Relaxed structures from a DFT study of O2 adsorbed on bare CoSi2(111), ending in a Si-Co-Si trilayer

They can include metastable forms and reference structures, such as a clean host or a free molecule. Learned potentials proposed many of the starting structures, and made any amorphous part.

A slab (27 Co, 2 O and 54 Si atoms), relaxed in r2SCAN+rVV10 with the first 27 atoms held:
83
Lattice="11.2586 0 0 -5.6293 9.7502 0 0 0 25" pbc="T T F"
Si 0 0 5
Si 3.753 0 5
Si 7.506 0 5
Si -1.876 3.25 5
Si 1.876 3.25 5
Si 5.629 3.25 5
Si -3.753 6.5 5
Si 0 6.5 5
Si 3.753 6.5 5
Co 0 2.167 5.766
Co 3.753 2.167 5.766
Co 7.506 2.167 5.766
Co -1.876 5.417 5.766
Co 1.876 5.417 5.766
Co 5.629 5.417 5.766
Co -3.753 8.667 5.766
Co 0 8.667 5.766
Co 3.753 8.667 5.766
Si 1.876 1.083 6.532
Si 5.629 1.083 6.532
Si 9.382 1.083 6.532
Si 0 4.333 6.532
Si 3.753 4.333 6.532
Si 7.506 4.333 6.532
Si -1.876 7.583 6.532
Si 1.876 7.583 6.532
Si 5.629 7.583 6.532
Si 0.039 2.166 8.044
Si 3.754 2.181 8.02
Si 7.471 2.166 8.043
Si 1.883 5.401 8.038
Si 5.627 5.402 8.037
Si -3.744 8.671 8.035
Si -0.002 8.672 8.035
Si 3.756 8.677 8.039
Si -1.872 5.432 8.051
Co 9.385 1.103 8.824
Co 0.01 4.323 8.837
Co 3.756 4.331 8.843
Co 7.504 4.324 8.836
Co 1.879 7.584 8.833
Co 5.634 7.584 8.832
Co 1.926 1.073 8.87
Co 5.586 1.074 8.87
Co -1.872 7.621 8.906
Si 0.013 0.006 9.531
Si 7.498 0.005 9.53
Si 1.89 3.244 9.644
Si 5.624 3.244 9.643
Si -1.872 3.262 9.621
Si 0.014 6.488 9.569
Si 3.757 6.487 9.614
Si 7.499 6.489 9.569
Si 3.757 0.006 9.754
Si 9.39 1.135 11.11
Si 0.018 4.333 11.128
Si 3.76 4.334 11.122
Si 7.504 4.331 11.125
Si 1.935 7.55 11.114
Si 5.584 7.549 11.112
Si 1.928 1.056 11.168
Si 5.592 1.056 11.167
Si -1.868 7.624 11.202
Co 7.531 0.004 11.78
Co 11.246 0.002 11.782
Co -3.757 6.517 11.843
Co 0.017 6.519 11.845
Co 1.873 3.223 11.943
Co 5.646 3.225 11.941
Co -1.871 3.271 11.927
Co 3.759 6.478 11.932
Co 3.759 0.053 12.357
Si -0.018 2.169 12.53
Si 7.533 2.167 12.528
Si -1.872 5.432 12.527
Si 3.757 8.67 12.493
Si 3.76 2.322 12.618
Si 1.869 5.392 12.57
Si 5.646 5.394 12.569
Si -3.905 8.604 12.596
Si 0.162 8.608 12.596
O -3.134 9.32 13.784
O -0.602 9.327 13.786

A slab (27 Co, 2 O and 54 Si atoms), relaxed in r2SCAN+rVV10 with the first 27 atoms held:
83
Lattice="11.2586 0 0 -5.6293 9.7502 0 0 0 25" pbc="T T F"
Si 0 0 5
Si 3.753 0 5
Si 7.506 0 5
Si -1.876 3.25 5
Si 1.876 3.25 5
Si 5.629 3.25 5
Si -3.753 6.5 5
Si 0 6.5 5
Si 3.753 6.5 5
Co 0 2.167 5.766
Co 3.753 2.167 5.766
Co 7.506 2.167 5.766
Co -1.876 5.417 5.766
Co 1.876 5.417 5.766
Co 5.629 5.417 5.766
Co -3.753 8.667 5.766
Co 0 8.667 5.766
Co 3.753 8.667 5.766
Si 1.876 1.083 6.532
Si 5.629 1.083 6.532
Si 9.382 1.083 6.532
Si 0 4.333 6.532
Si 3.753 4.333 6.532
Si 7.506 4.333 6.532
Si -1.876 7.583 6.532
Si 1.876 7.583 6.532
Si 5.629 7.583 6.532
Si 0.019 2.167 8.048
Si 3.749 2.16 8.033
Si 7.496 2.158 8.042
Si -1.867 5.422 8.042
Si 1.877 5.402 8.033
Si 5.633 5.41 8.03
Si -3.736 8.661 8.041
Si -0.001 8.657 8.028
Si 3.749 8.65 8.042
Co 9.388 1.078 8.83
Co 3.754 4.325 8.821
Co 7.512 4.332 8.833
Co 5.64 7.576 8.832
Co 1.894 1.071 8.866
Co 5.608 1.055 8.855
Co 0.007 4.34 8.863
Co -1.852 7.589 8.873
Co 1.851 7.565 8.854
Si -1.872 3.245 9.641
Si 1.882 3.245 9.644
Si 5.632 3.242 9.613
Si -3.746 6.495 9.639
Si 3.758 6.493 9.611
Si -5.625 9.743 9.641
Si 1.881 9.744 9.616
Si -0.002 6.485 9.718
Si -1.882 9.74 9.723
Si 5.641 1.074 11.123
Si 9.366 1.058 11.129
Si 3.77 4.328 11.089
Si 7.498 4.324 11.121
Si -1.867 7.575 11.133
Si 1.892 7.574 11.121
Si 5.631 7.558 11.122
Si 1.927 1.038 11.172
Si -0.001 4.376 11.168
Co -0.002 0.004 11.935
Co -1.862 3.225 11.937
Co 1.859 3.227 11.938
Co 5.633 3.23 11.903
Co -3.716 6.507 11.941
Co 3.753 6.49 11.9
Co 1.852 9.72 11.923
Co -0.011 6.517 12.122
Co -1.853 9.71 12.132
Si -0.016 2.144 12.575
Si 7.514 2.16 12.568
Si 3.754 2.272 12.585
Si -1.947 5.324 12.596
Si 1.979 5.35 12.579
Si 5.64 5.41 12.594
Si -3.859 8.633 12.601
Si 3.763 8.657 12.566
Si 0.355 8.853 13.282
O 0.346 7.321 13.777
O -0.978 9.606 13.783

A slab (27 Co, 2 O and 54 Si atoms, net moment 0.7 μB), relaxed in r2SCAN+rVV10 with the first 27 atoms held:
83
Lattice="11.2586 0 0 -5.6293 9.7502 0 0 0 25" pbc="T T F"
Si 0 0 5
Si 3.753 0 5
Si 7.506 0 5
Si -1.876 3.25 5
Si 1.876 3.25 5
Si 5.629 3.25 5
Si -3.753 6.5 5
Si 0 6.5 5
Si 3.753 6.5 5
Co 0 2.167 5.766
Co 3.753 2.167 5.766
Co 7.506 2.167 5.766
Co -1.876 5.417 5.766
Co 1.876 5.417 5.766
Co 5.629 5.417 5.766
Co -3.753 8.667 5.766
Co 0 8.667 5.766
Co 3.753 8.667 5.766
Si 1.876 1.083 6.532
Si 5.629 1.083 6.532
Si 9.382 1.083 6.532
Si 0 4.333 6.532
Si 3.753 4.333 6.532
Si 7.506 4.333 6.532
Si -1.876 7.583 6.532
Si 1.876 7.583 6.532
Si 5.629 7.583 6.532
Si 0 2.159 8.028
Si 3.755 2.184 8.046
Si 7.51 2.171 8.034
Si -1.892 5.425 8.034
Si 1.882 5.411 8.026
Si 5.628 5.415 8.03
Si -3.782 8.656 8.048
Si 3.784 8.653 8.039
Si 0.02 8.663 8.05
Co 1.871 1.083 8.838
Co 5.636 1.092 8.847
Co 9.39 1.07 8.828
Co -0.003 4.332 8.808
Co 7.498 4.343 8.843
Co -1.892 7.595 8.831
Co 3.747 4.367 8.874
Co 5.625 7.541 8.921
Co 1.928 7.56 8.854
Si 3.748 0.01 9.63
Si 9.375 3.236 9.6
Si 1.867 3.252 9.628
Si 5.62 3.263 9.645
Si 0.003 6.511 9.589
Si 1.888 9.743 9.622
Si 5.632 9.736 9.648
Si -3.73 6.486 9.702
Si 3.762 6.49 9.773
Si -0.041 4.32 11.039
Si 1.868 1.103 11.136
Si 5.643 1.108 11.139
Si 9.396 1.071 11.115
Si 7.499 4.301 11.12
Si -1.865 7.615 11.107
Si 1.88 7.574 11.125
Si 3.734 4.32 11.154
Si 5.644 7.504 11.238
Co -0.012 6.559 11.84
Co 3.736 0.016 11.928
Co 9.374 3.233 11.896
Co 1.814 3.285 11.938
Co 5.598 3.267 11.946
Co -5.604 9.708 11.942
Co 1.901 9.721 11.914
Co -3.593 6.447 12.058
Co 3.703 6.437 12.262
Si -0.007 8.755 12.516
Si -0.026 2.13 12.586
Si 7.5 2.146 12.588
Si 3.702 2.167 12.584
Si 5.766 5.397 12.646
Si -3.731 8.662 12.6
Si 3.779 8.738 12.595
Si -1.706 5.251 12.83
Si 1.378 5.089 13.143
O -0.18 5.606 13.669
O 2.561 5.998 13.716

A slab (27 Co, 2 O and 54 Si atoms), relaxed in rev-vdW-DF2 with the first 27 atoms held:
83
Lattice="11.3464 0 0 -5.6732 9.8263 0 0 0 25.195" pbc="T T F"
Si 0 0 5.039
Si 3.782 0 5.039
Si 7.564 0 5.039
Si -1.891 3.275 5.039
Si 1.891 3.275 5.039
Si 5.673 3.275 5.039
Si -3.782 6.551 5.039
Si 0 6.551 5.039
Si 3.782 6.551 5.039
Co 0 2.184 5.811
Co 3.782 2.184 5.811
Co 7.565 2.184 5.811
Co -1.891 5.459 5.811
Co 1.891 5.459 5.811
Co 5.673 5.459 5.811
Co -3.782 8.735 5.811
Co 0 8.735 5.811
Co 3.782 8.735 5.811
Si 1.891 1.091 6.583
Si 5.673 1.091 6.583
Si 9.455 1.091 6.583
Si 0 4.367 6.583
Si 3.782 4.367 6.583
Si 7.564 4.367 6.583
Si -1.891 7.642 6.583
Si 1.891 7.642 6.583
Si 5.673 7.642 6.583
Si 0.021 2.191 8.093
Si 3.78 2.179 8.077
Si 7.56 2.189 8.1
Si 1.887 5.447 8.116
Si 5.679 5.447 8.1
Si -1.882 5.46 8.103
Si -3.763 8.744 8.093
Si -0.011 8.734 8.116
Si 3.785 8.734 8.113
Co 1.907 1.098 8.88
Co 5.654 1.112 8.9
Co 9.476 1.11 8.902
Co 3.792 4.336 8.9
Co -0.003 4.353 8.928
Co 7.572 4.368 8.899
Co -1.902 7.641 8.928
Co 5.701 7.646 8.903
Co 1.886 7.637 9.032
Si 7.561 0.037 9.612
Si 3.816 6.525 9.612
Si 0.016 0.006 9.655
Si 3.778 0.003 9.718
Si 1.895 3.264 9.72
Si 5.692 3.284 9.72
Si 9.443 3.282 9.73
Si -0.024 6.533 9.715
Si 7.567 6.531 9.729
Si 1.907 1.095 11.17
Si 5.687 1.083 11.201
Si 9.444 1.076 11.223
Si -0.013 4.374 11.238
Si 3.784 4.377 11.201
Si 7.563 4.36 11.186
Si -1.888 7.619 11.238
Si 5.658 7.633 11.223
Co 3.611 6.658 11.883
Co 1.901 9.621 11.882
Co 0.042 0.021 11.951
Co 3.743 0.026 12.04
Co 1.897 3.221 12.044
Co 5.69 3.283 12.04
Co 9.422 3.271 12.05
Co 7.547 6.518 12.049
Co 0.111 6.611 12.047
Si 7.555 2.016 12.644
Si 5.522 5.534 12.645
Si -0.019 2.181 12.692
Si 3.804 2.194 12.719
Si 1.91 5.297 12.671
Si -1.818 5.499 12.695
Si -3.792 8.716 12.691
Si -0.126 8.828 12.671
Si 3.961 8.835 12.816
Si 1.878 7.631 13.175
O 3.724 8.7 14.512
O 2.43 7.951 14.759

A slab (27 Co, 2 O and 54 Si atoms), relaxed in vdW-DF2 with the first 27 atoms held:
83
Lattice="11.6053 0 0 -5.8027 10.0505 0 0 0 25.77" pbc="T T F"
Si 0 0 5.154
Si 3.869 0 5.154
Si 7.737 0 5.154
Si -1.934 3.35 5.154
Si 1.934 3.35 5.154
Si 5.802 3.35 5.154
Si -3.869 6.7 5.154
Si 0 6.7 5.154
Si 3.869 6.7 5.154
Co 0 2.234 5.944
Co 3.869 2.234 5.944
Co 7.737 2.234 5.944
Co -1.934 5.584 5.944
Co 1.934 5.584 5.944
Co 5.802 5.584 5.944
Co -3.869 8.934 5.944
Co 0 8.934 5.944
Co 3.869 8.934 5.944
Si 1.934 1.116 6.733
Si 5.802 1.116 6.733
Si 9.671 1.116 6.733
Si 0 4.466 6.733
Si 3.869 4.466 6.733
Si 7.737 4.466 6.733
Si -1.934 7.817 6.733
Si 1.934 7.817 6.733
Si 5.802 7.817 6.733
Si 0.016 2.224 8.259
Si 3.859 2.226 8.26
Si 7.757 2.218 8.288
Si -1.921 5.587 8.278
Si 1.936 5.559 8.298
Si 5.803 5.601 8.288
Si -3.868 8.946 8.259
Si -0.02 8.945 8.298
Si 3.888 8.942 8.29
Co 1.935 1.112 9.078
Co 5.79 1.14 9.123
Co 9.712 1.118 9.148
Co -0.007 4.437 9.119
Co 3.884 4.44 9.124
Co 7.744 4.466 9.098
Co -1.961 7.819 9.12
Co 5.826 7.842 9.149
Co 1.935 7.815 9.178
Si 3.857 0.006 9.946
Si 7.736 0.014 9.887
Si 1.936 3.33 9.949
Si -0.011 6.69 9.89
Si 3.882 6.687 9.891
Si 0.035 0.016 10.033
Si 5.83 3.363 9.969
Si 9.652 3.354 9.967
Si 7.734 6.674 9.967
Si 1.945 1.115 11.411
Si 7.752 4.467 11.433
Si 5.834 1.127 11.481
Si 9.68 1.102 11.5
Si -0.008 4.481 11.473
Si 3.895 4.482 11.481
Si -1.921 7.792 11.474
Si 5.797 7.821 11.5
Co 1.953 9.895 12.249
Co 3.833 0.04 12.318
Co 1.955 3.288 12.323
Co 9.638 3.343 12.34
Co 5.839 3.37 12.341
Co 7.716 6.665 12.34
Co 0.11 6.758 12.269
Co 3.74 6.791 12.255
Co 0.15 0.08 12.443
Si 1.945 5.421 12.927
Si -0.126 9.02 12.923
Si 7.729 2.091 13.012
Si 3.924 2.262 13.04
Si -1.843 5.633 13.001
Si 5.671 5.649 13.014
Si -0.02 2.38 13.055
Si -3.749 8.838 13.053
Si 3.893 8.948 13.077
Si 1.782 7.721 13.78
O 4.965 9.566 14.113
O 1.877 7.788 15.339

A slab (27 Co, 2 O and 54 Si atoms), relaxed in RPBE with the first 27 atoms held:
83
Lattice="11.4353 0 0 -5.7177 9.9033 0 0 0 25.3925" pbc="T T F"
Si 0 0 5.079
Si 3.812 0 5.079
Si 7.624 0 5.079
Si -1.905 3.301 5.079
Si 1.905 3.301 5.079
Si 5.717 3.301 5.079
Si -3.812 6.602 5.079
Si 0 6.602 5.079
Si 3.812 6.602 5.079
Co 0 2.201 5.856
Co 3.812 2.201 5.856
Co 7.624 2.201 5.856
Co -1.906 5.502 5.856
Co 1.905 5.502 5.856
Co 5.717 5.502 5.856
Co -3.812 8.803 5.856
Co 0 8.803 5.856
Co 3.812 8.803 5.856
Si 1.905 1.1 6.635
Si 5.717 1.1 6.635
Si 9.529 1.1 6.635
Si 0 4.401 6.635
Si 3.812 4.401 6.635
Si 7.624 4.401 6.635
Si -1.906 7.702 6.635
Si 1.905 7.702 6.635
Si 5.717 7.702 6.635
Si 3.807 2.196 8.139
Si 0.023 2.206 8.156
Si 7.62 2.208 8.163
Si -1.898 5.503 8.166
Si 1.903 5.491 8.178
Si 5.725 5.49 8.163
Si -3.793 8.816 8.155
Si -0.01 8.803 8.178
Si 3.813 8.802 8.176
Co 1.922 1.106 8.954
Co 5.697 1.122 8.968
Co 9.553 1.118 8.972
Co -0.002 4.383 8.994
Co 3.822 4.368 8.969
Co 7.632 4.402 8.968
Co -1.919 7.703 8.995
Co 5.747 7.708 8.973
Co 1.9 7.697 9.102
Si 0.017 0.007 9.73
Si 7.62 0.046 9.676
Si 3.853 6.571 9.676
Si 3.808 0.004 9.792
Si 1.911 3.29 9.794
Si 5.738 3.31 9.792
Si 9.518 3.308 9.801
Si -0.034 6.578 9.771
Si 7.627 6.583 9.8
Si 1.923 1.104 11.265
Si 5.731 1.09 11.287
Si 9.523 1.084 11.313
Si -0.007 4.41 11.322
Si 3.812 4.412 11.287
Si 7.625 4.396 11.27
Si -1.897 7.684 11.323
Si 5.704 7.698 11.313
Co 0.04 0.02 12.049
Co 3.641 6.714 11.969
Co 1.921 9.696 11.969
Co 3.778 0.025 12.135
Co 1.914 3.252 12.138
Co 5.739 3.311 12.131
Co 9.498 3.301 12.139
Co 7.61 6.569 12.139
Co 0.122 6.669 12.124
Si 7.616 2.03 12.708
Si 5.565 5.579 12.708
Si -0.016 2.201 12.762
Si 3.835 2.212 12.793
Si 1.929 5.348 12.753
Si -1.821 5.549 12.755
Si -3.818 8.786 12.761
Si -0.117 8.896 12.753
Si 3.988 8.903 12.923
Si 1.896 7.692 13.289
O 3.751 8.767 14.635
O 2.45 8.013 14.885

A slab (27 Co, 2 O and 54 Si atoms), relaxed in rev-vdW-DF2 with the first 27 atoms held:
83
Lattice="11.3464 0 0 -5.6732 9.8263 0 0 0 25.195" pbc="T T F"
Si 0 0 5.039
Si 3.782 0 5.039
Si 7.564 0 5.039
Si -1.891 3.275 5.039
Si 1.891 3.275 5.039
Si 5.673 3.275 5.039
Si -3.782 6.551 5.039
Si 0 6.551 5.039
Si 3.782 6.551 5.039
Co 0 2.184 5.811
Co 3.782 2.184 5.811
Co 7.565 2.184 5.811
Co -1.891 5.459 5.811
Co 1.891 5.459 5.811
Co 5.673 5.459 5.811
Co -3.782 8.735 5.811
Co 0 8.735 5.811
Co 3.782 8.735 5.811
Si 1.891 1.091 6.583
Si 5.673 1.091 6.583
Si 9.455 1.091 6.583
Si 0 4.367 6.583
Si 3.782 4.367 6.583
Si 7.564 4.367 6.583
Si -1.891 7.642 6.583
Si 1.891 7.642 6.583
Si 5.673 7.642 6.583
Si -3.767 8.741 8.034
Si 0.009 2.177 8.099
Si 3.773 2.209 8.096
Si 7.54 2.168 8.089
Si -1.89 5.466 8.101
Si 1.878 5.45 8.075
Si 5.665 5.455 8.082
Si 0.021 8.713 8.096
Si 3.776 8.728 8.082
Co 9.429 1.092 8.914
Co 7.552 4.341 8.914
Co -0.022 4.351 8.875
Co 3.773 4.372 8.918
Co 1.893 7.628 8.919
Co 5.718 7.668 8.916
Co 1.91 1.074 9.03
Co 5.661 1.083 9.007
Co -1.894 7.664 9.031
Si 3.814 0.015 9.528
Si 11.266 0.044 9.674
Si 9.419 3.253 9.726
Si 7.564 6.457 9.672
Si 3.805 6.561 9.698
Si 1.885 3.303 9.774
Si 5.664 3.307 9.751
Si 0.023 6.526 9.774
Si 1.916 9.798 9.75
Co -3.794 8.726 10.443
Si -0.097 4.309 11.095
Si 9.476 1.094 11.248
Si 5.883 1.211 11.231
Si 7.578 4.383 11.248
Si 3.775 4.452 11.182
Si 1.961 7.591 11.184
Si 5.62 7.612 11.204
Si 1.886 1.236 11.355
Si -1.769 7.565 11.356
Co 0.091 0.016 11.995
Co -3.724 6.621 11.995
Co 7.589 0.015 12.1
Co -1.892 3.275 12.081
Co 5.701 3.288 12.101
Co 1.754 3.58 12.144
Co 0.194 6.277 12.145
Co 3.842 6.583 12.066
O 3.282 1.147 12.312
O -1.149 8.815 12.316
Si -0.013 2.196 12.731
Si -1.889 5.442 12.732
Si 5.73 5.486 12.704
Si 3.835 8.769 12.704
Si 7.614 2.212 12.796
Si 3.709 2.67 12.895
Si 0.384 8.426 12.896
Si 2.13 5.598 13.038
Si -4.134 8.531 12.985

A slab (27 Co, 2 O and 54 Si atoms), relaxed in vdW-DF2 with the first 27 atoms held:
83
Lattice="11.6053 0 0 -5.8027 10.0505 0 0 0 25.77" pbc="T T F"
Si 0 0 5.154
Si 3.869 0 5.154
Si 7.737 0 5.154
Si -1.934 3.35 5.154
Si 1.934 3.35 5.154
Si 5.802 3.35 5.154
Si -3.869 6.7 5.154
Si 0 6.7 5.154
Si 3.869 6.7 5.154
Co 0 2.234 5.944
Co 3.869 2.234 5.944
Co 7.737 2.234 5.944
Co -1.934 5.584 5.944
Co 1.934 5.584 5.944
Co 5.802 5.584 5.944
Co -3.869 8.934 5.944
Co 0 8.934 5.944
Co 3.869 8.934 5.944
Si 1.934 1.116 6.733
Si 5.802 1.116 6.733
Si 9.671 1.116 6.733
Si 0 4.466 6.733
Si 3.869 4.466 6.733
Si 7.737 4.466 6.733
Si -1.934 7.817 6.733
Si 1.934 7.817 6.733
Si 5.802 7.817 6.733
Si -3.857 8.937 8.215
Si 0.01 2.232 8.278
Si 7.72 2.221 8.26
Si 3.864 2.257 8.273
Si -1.927 5.587 8.279
Si 1.927 5.577 8.254
Si 5.795 5.576 8.263
Si 0.023 8.914 8.274
Si 3.86 8.928 8.262
Co 9.647 1.122 9.128
Co 7.731 4.438 9.129
Co -0.012 4.455 9.089
Co 3.861 4.462 9.136
Co 1.93 7.806 9.137
Co 5.833 7.833 9.124
Co 1.95 1.097 9.234
Co 5.799 1.111 9.221
Co -1.939 7.835 9.234
Si 3.899 0.013 9.701
Si 11.519 0.037 9.9
Si 7.728 6.604 9.897
Si 3.881 6.703 9.949
Si 9.646 3.334 9.978
Si 1.93 3.371 10.035
Si 5.801 3.388 9.991
Si 0.019 6.679 10.035
Si 1.969 10.024 9.99
Co -3.888 8.92 10.67
Si -0.074 4.42 11.361
Si 9.716 1.124 11.525
Si 6.086 1.278 11.472
Si 3.872 4.54 11.457
Si 7.77 4.497 11.525
Si 2.001 7.777 11.46
Si 5.749 7.784 11.486
Si 1.924 1.242 11.614
Si -1.83 7.74 11.612
Co 0.105 0.01 12.284
Co -3.807 6.783 12.284
Co 7.779 0.034 12.396
Co -1.911 3.362 12.372
Co 5.855 3.366 12.397
Co 3.919 6.725 12.359
O 3.345 1.221 12.547
Co 1.808 3.673 12.457
Co 0.216 6.423 12.46
O -1.136 8.98 12.544
Si 5.867 5.617 13.019
Si 3.932 8.97 13.019
Si 0.009 2.244 13.052
Si 7.815 2.28 13.123
Si -1.922 5.585 13.052
Si 3.811 2.715 13.212
Si 0.39 8.641 13.213
Si -4.268 8.702 13.341
Si 2.172 5.721 13.392

A slab (27 Co, 2 O and 54 Si atoms), relaxed in RPBE with the first 27 atoms held:
83
Lattice="11.4353 0 0 -5.7177 9.9033 0 0 0 25.3925" pbc="T T F"
Si 0 0 5.079
Si 3.812 0 5.079
Si 7.624 0 5.079
Si -1.905 3.301 5.079
Si 1.905 3.301 5.079
Si 5.717 3.301 5.079
Si -3.812 6.602 5.079
Si 0 6.602 5.079
Si 3.812 6.602 5.079
Co 0 2.201 5.856
Co 3.812 2.201 5.856
Co 7.624 2.201 5.856
Co -1.906 5.502 5.856
Co 1.905 5.502 5.856
Co 5.717 5.502 5.856
Co -3.812 8.803 5.856
Co 0 8.803 5.856
Co 3.812 8.803 5.856
Si 1.905 1.1 6.635
Si 5.717 1.1 6.635
Si 9.529 1.1 6.635
Si 0 4.401 6.635
Si 3.812 4.401 6.635
Si 7.624 4.401 6.635
Si -1.906 7.702 6.635
Si 1.905 7.702 6.635
Si 5.717 7.702 6.635
Si 7.601 2.186 8.149
Si 1.888 5.491 8.136
Si 5.709 5.499 8.146
Si -3.793 8.812 8.097
Si 3.806 8.796 8.145
Si 0.008 2.19 8.162
Si 3.802 2.228 8.159
Si -1.909 5.511 8.164
Si 0.021 8.78 8.159
Co -0.027 4.382 8.939
Co 9.501 1.098 8.982
Co 3.799 4.407 8.987
Co 7.609 4.375 8.982
Co 1.907 7.684 8.987
Co 5.766 7.73 8.983
Co 1.926 1.086 9.108
Co 5.707 1.093 9.07
Co -1.906 7.723 9.108
Si 3.844 0.016 9.588
Si 7.626 6.505 9.749
Si 11.354 0.048 9.751
Si 1.895 3.331 9.849
Si 5.705 3.334 9.822
Si 9.487 3.275 9.797
Si 0.023 6.572 9.849
Si 3.837 6.614 9.769
Si 1.93 9.872 9.821
Co -3.823 8.795 10.527
Si -0.115 4.333 11.173
Si 9.542 1.098 11.335
Si 5.945 1.23 11.306
Si 7.63 4.412 11.335
Si 3.801 4.491 11.267
Si 1.978 7.646 11.268
Si 5.664 7.671 11.286
Si 1.896 1.263 11.465
Si -1.771 7.612 11.466
Co 0.085 0.017 12.09
Co -3.756 6.667 12.09
Co 7.64 0.006 12.191
Co 5.733 3.311 12.192
Co 9.519 3.295 12.173
Co 1.753 3.624 12.235
Co 0.202 6.306 12.236
Co 3.878 6.639 12.152
O 3.283 1.151 12.45
O -1.176 8.865 12.456
Si -0.023 2.212 12.81
Si -1.91 5.476 12.81
Si 5.771 5.525 12.781
Si 3.86 8.836 12.78
Si 7.664 2.224 12.878
Si 3.718 2.7 12.977
Si 0.385 8.47 12.979
Si 2.164 5.652 13.133
Si -4.204 8.577 13.089

A slab (27 Co and 54 Si atoms), relaxed in vdW-DF2 with the first 27 atoms held:
81
Lattice="11.6053 0 0 -5.8027 10.0505 0 0 0 25.77" pbc="T T F"
Si 0 0 5.154
Si 3.869 0 5.154
Si 7.737 0 5.154
Si -1.934 3.35 5.154
Si 1.934 3.35 5.154
Si 5.802 3.35 5.154
Si -3.869 6.7 5.154
Si 0 6.7 5.154
Si 3.869 6.7 5.154
Co 0 2.234 5.944
Co 3.869 2.234 5.944
Co 7.737 2.234 5.944
Co -1.934 5.584 5.944
Co 1.934 5.584 5.944
Co 5.802 5.584 5.944
Co -3.869 8.934 5.944
Co 0 8.934 5.944
Co 3.869 8.934 5.944
Si 1.934 1.116 6.733
Si 5.802 1.116 6.733
Si 9.671 1.116 6.733
Si 0 4.466 6.733
Si 3.869 4.466 6.733
Si 7.737 4.466 6.733
Si -1.934 7.817 6.733
Si 1.934 7.817 6.733
Si 5.802 7.817 6.733
Si 0.02 2.222 8.262
Si 3.856 2.223 8.262
Si 7.741 2.218 8.286
Si -1.919 5.588 8.286
Si 1.936 5.559 8.295
Si 5.794 5.589 8.286
Si -0.019 8.944 8.295
Si 3.891 8.944 8.295
Si -3.865 8.95 8.261
Co 1.939 1.114 9.102
Co 5.785 1.136 9.126
Co 9.699 1.135 9.126
Co -0.003 4.433 9.126
Co 3.877 4.436 9.126
Co 7.74 4.465 9.091
Co -1.961 7.823 9.126
Co 5.835 7.825 9.126
Co 1.936 7.815 9.151
Si 7.741 0.013 9.894
Si -0.011 6.69 9.894
Si 3.884 6.692 9.895
Si 0.014 0.005 9.979
Si 3.863 0.003 9.976
Si 1.937 3.337 9.979
Si 5.826 3.362 9.963
Si 9.652 3.361 9.963
Si 7.739 6.673 9.964
Si 1.943 1.114 11.444
Si 7.742 4.463 11.424
Si 5.817 1.116 11.492
Si 9.668 1.116 11.492
Si -0.002 4.471 11.492
Si 3.877 4.473 11.492
Si -1.927 7.804 11.492
Si 5.803 7.807 11.493
Co 0.134 6.773 12.231
Co 3.737 6.777 12.232
Co 1.939 9.898 12.231
Co 5.838 3.369 12.327
Co 9.641 3.368 12.327
Co 7.738 6.658 12.328
Co 0.048 0.024 12.357
Co 3.831 0.02 12.352
Co 1.936 3.297 12.357
Si 7.738 2.092 12.986
Si 1.935 5.476 12.965
Si -1.81 5.653 12.986
Si 5.676 5.657 12.989
Si -0.086 8.984 12.962
Si 3.962 8.987 12.964
Si -0.039 2.254 13.057
Si 3.906 2.254 13.055
Si -3.869 8.889 13.057
Si 1.937 7.816 14.032
